Relaxed point defects in MgCd2Se2S (Cmc21)

Each is one defect in a periodic cell, named by the atoms that it adds and removes. Nearby atoms may have rearranged, and its site needn't be the most stable one. Unless it was free, the lattice is the bulk crystal's, which may come from another functional.

One interstitial C atom (CCd24Mg12S12Se24, net moment 2 μB), relaxed in r2SCAN+rVV10 with the lattice free:
73
Lattice="-12.7301 -0.0532 0.0393 -0.043 -0.0032 13.6627 -18.985 10.8739 -20.4376" pbc="T T T"
Cd -27.354 9.571 -17.168
Cd -23.278 9.576 -17.182
Mg -18.937 9.756 -17.036
S -18.954 9.758 -14.588
Se -23.314 9.523 -14.527
Se -27.398 9.597 -14.508
Cd -21.002 8.497 -13.75
Cd -16.906 8.514 -13.72
Mg -25.373 8.312 -13.598
S -25.334 8.34 -11.154
Se -21 8.496 -11.1
Se -16.894 8.476 -11.069
Cd -16.88 5.924 -10.338
Cd -21.003 5.965 -10.334
Cd -27.375 9.582 -10.257
Cd -23.279 9.591 -10.328
Mg -12.518 6.17 -10.181
Mg -18.945 9.748 -10.2
S -13.841 6.372 -7.926
C -12.161 6.356 -7.917
S -18.939 9.76 -7.757
Se -21.062 5.992 -7.694
Se -17.185 5.975 -7.693
Se -23.251 9.647 -7.682
Se -27.363 9.676 -7.614
Cd -10.646 5.018 -7.025
Cd -20.987 8.507 -6.918
Cd -16.866 8.503 -6.934
Mg -19.139 4.657 -6.755
Mg -25.267 8.327 -6.838
Cd -15.221 4.532 -6.709
Se -10.626 4.885 -4.354
S -25.361 8.309 -4.386
S -19.043 4.697 -4.319
Se -21.03 8.489 -4.264
Se -16.938 8.484 -4.279
Se -14.743 4.811 -4.174
Cd -14.727 2.257 -3.453
Cd -10.626 2.367 -3.545
Cd -21.105 5.958 -3.505
Cd -17.018 5.979 -3.456
Mg -6.326 2.502 -3.41
Mg -12.654 6.137 -3.428
S -6.326 2.531 -0.969
S -12.698 6.138 -0.981
Se -10.666 2.394 -0.893
Se -21.091 5.964 -0.854
Se -14.736 2.313 -0.818
Se -16.992 5.982 -0.816
Cd -8.393 1.324 -0.1
Cd -4.296 1.28 -0.103
Cd -14.711 4.852 -0.1
Cd -10.639 4.918 -0.123
Mg -12.662 1.071 0.032
Mg -19.044 4.711 0.044
S -12.678 1.073 2.478
Se -4.295 1.249 2.542
S -19.006 4.698 2.483
Se -14.632 4.86 2.548
Se -10.579 4.872 2.522
Se -8.382 1.243 2.551
Cd -14.742 2.334 3.273
Cd -10.649 2.353 3.331
Mg -6.341 2.519 3.429
Se -14.821 2.195 5.94
S -6.381 2.481 5.875
Se -10.713 2.426 5.977
Cd -4.374 1.15 6.694
Cd -8.455 1.251 6.704
Mg -12.705 1.071 6.867
S -12.71 1.067 9.308
Se -4.315 1.25 9.343
Se -8.408 1.228 9.357
